Relaxed structures from a DFT study of gaseous SiF2; name: silicon difluoride

They can include metastable forms and fragments. An ion may have rearranged or come apart. Learned potentials proposed many of the starting structures.

The cation of SiF2 (2 F and 1 Si atoms, charge +1, doublet), relaxed in ωB97X-D3(BJ):
3
pbc="F F F"
Si 0.337 -0.282 -0.264
F 0.759 1.08 0.312
F -1.096 -0.798 -0.048

The anion of SiF2 (2 F and 1 Si atoms, charge -1, doublet), relaxed in ωB97X-D3(BJ):
3
pbc="F F F"
Si -0.712 0.17 0.135
F 0.279 0.487 -1.189
F 0.433 -0.656 1.054
